Relaxed surfaces of Ag2MgGeTe4 (I-4)

Miller indices refer to the conventional cell with roughly a = 6.4 Å, c = 12.3 Å. A slab's termination, or an adsorbate's site, needn't be the most stable one. Unless it was free, the lattice is the bulk crystal's, which may come from another functional.

A (110) slab (12 Ag, 6 Ge, 6 Mg and 24 Te atoms), relaxed in r2SCAN+rVV10 with the first 24 atoms held:
48
Lattice="9.0036 0 0 0 12.3912 0 0 0 27.9054" pbc="T T F"
Te 6.766 4.598 11.587
Te 2.264 10.794 11.587
Mg 0 0 11.702
Ag 4.502 0 11.702
Ag 0 6.196 11.702
Mg 4.502 6.196 11.702
Te 2.237 4.598 11.817
Te 6.739 10.794 11.817
Te 4.387 1.597 13.939
Te 8.888 7.793 13.939
Te 0.115 1.597 13.966
Ge 2.251 3.098 13.953
Ag 6.753 3.098 13.953
Te 4.617 7.793 13.966
Ag 2.251 9.293 13.953
Ge 6.753 9.293 13.953
Te 2.264 4.598 16.088
Te 6.766 10.794 16.088
Ag 0 0 16.204
Mg 4.502 0 16.204
Mg 0 6.196 16.204
Ag 4.502 6.196 16.204
Te 6.739 4.598 16.319
Te 2.237 10.794 16.319
Te 6.66 4.662 7.49
Te 2.87 10.704 7.467
Ag 1.39 0.284 8.339
Te 4.705 0.993 9.029
Mg 8.758 4.935 9.212
Te 0.247 7.731 9.232
Te 4.421 7.473 9.27
Ge 6.351 2.999 9.386
Ge 2.474 9.202 9.5
Te 8.914 2.004 9.68
Ag 6.772 8.618 10.088
Ag 2.808 2.408 10.25
Ag 6.195 8.603 17.655
Ag 2.231 2.422 17.818
Te 0.089 8.199 18.225
Ge 6.529 3.006 18.405
Ge 2.653 9.194 18.52
Te 4.582 1.278 18.635
Te 8.757 1.535 18.673
Mg 0.245 11.13 18.693
Te 4.299 7.189 18.876
Ag 7.614 6.479 19.566
Te 6.133 4.508 20.438
Te 2.343 10.858 20.415

A (121) slab (8 Ag, 4 Ge, 4 Mg and 16 Te atoms), relaxed in r2SCAN+rVV10 with the first 12 atoms held:
32
Lattice="7.6584 0 0 0.2803 11.8168 0 0 0 25.1404" pbc="T T F"
Ag 6.475 5.94 10.669
Te 3.871 4.98 11.049
Ag 5.293 10.165 11.362
Te 2.685 9.315 11.588
Ge 3.829 2.573 12.056
Te 1.36 1.796 12.391
Mg 2.646 6.797 12.75
Te 7.682 6.016 13.196
Ag 1.463 11.022 13.443
Te 6.517 10.063 13.824
Ag 7.658 3.43 14.137
Te 5.051 2.581 14.363
Te 2.642 7.525 7.636
Te 1.158 11.499 8.097
Te 7.142 4.264 8.372
Mg 5.062 6.291 8.449
Ag 3.209 0.36 9.039
Ag 1.749 5.434 9.29
Ge 1.415 9.15 9.306
Te 6.516 8.548 9.44
Mg 0.137 1.954 9.791
Te 5.243 0.99 10.553
Ge 6.482 7.634 14.883
Te 3.944 6.988 15.213
Ag 3.279 4.308 15.534
Mg 5.1 0.062 15.587
Te 2.689 11.31 15.964
Ag 2.002 8.718 16.203
Ge 0.776 1.328 16.835
Te 0.936 3.868 16.784
Te 7.603 7.29 17.125
Te 6.436 0.356 17.959

A (103) slab (6 Ag, 3 Ge, 3 Mg and 12 Te atoms), relaxed in r2SCAN+rVV10 with the first 10 atoms held:
24
Lattice="6.3665 0 0 -3.1832 11.3835 0 0 0 24.353" pbc="T T F"
Ge 0 11.101 10.223
Te 4.703 1.793 10.665
Mg 3.183 4.074 11.089
Te -1.501 6.218 11.602
Ag 3.183 8.43 11.955
Te -1.52 10.658 12.299
Ag 0 1.403 12.822
Te 1.501 3.668 13.256
Ge 0 5.76 13.688
Te 1.52 7.835 14.13
Te 4.092 6.366 7.459
Te -1.175 11.15 7.896
Te 2.046 4.851 8.645
Mg 3.839 8.81 8.723
Ag 0.194 1.382 8.87
Ag -0.099 6.505 9.204
Te 1.333 8.861 9.881
Mg -0.047 10.01 14.669
Ag 3.666 3.524 14.881
Te 4.606 0.948 14.988
Ag 3.747 7.528 15.633
Ge 0.73 1.024 15.786
Te -1.073 5.356 15.983
Te -1.933 9.978 16.634
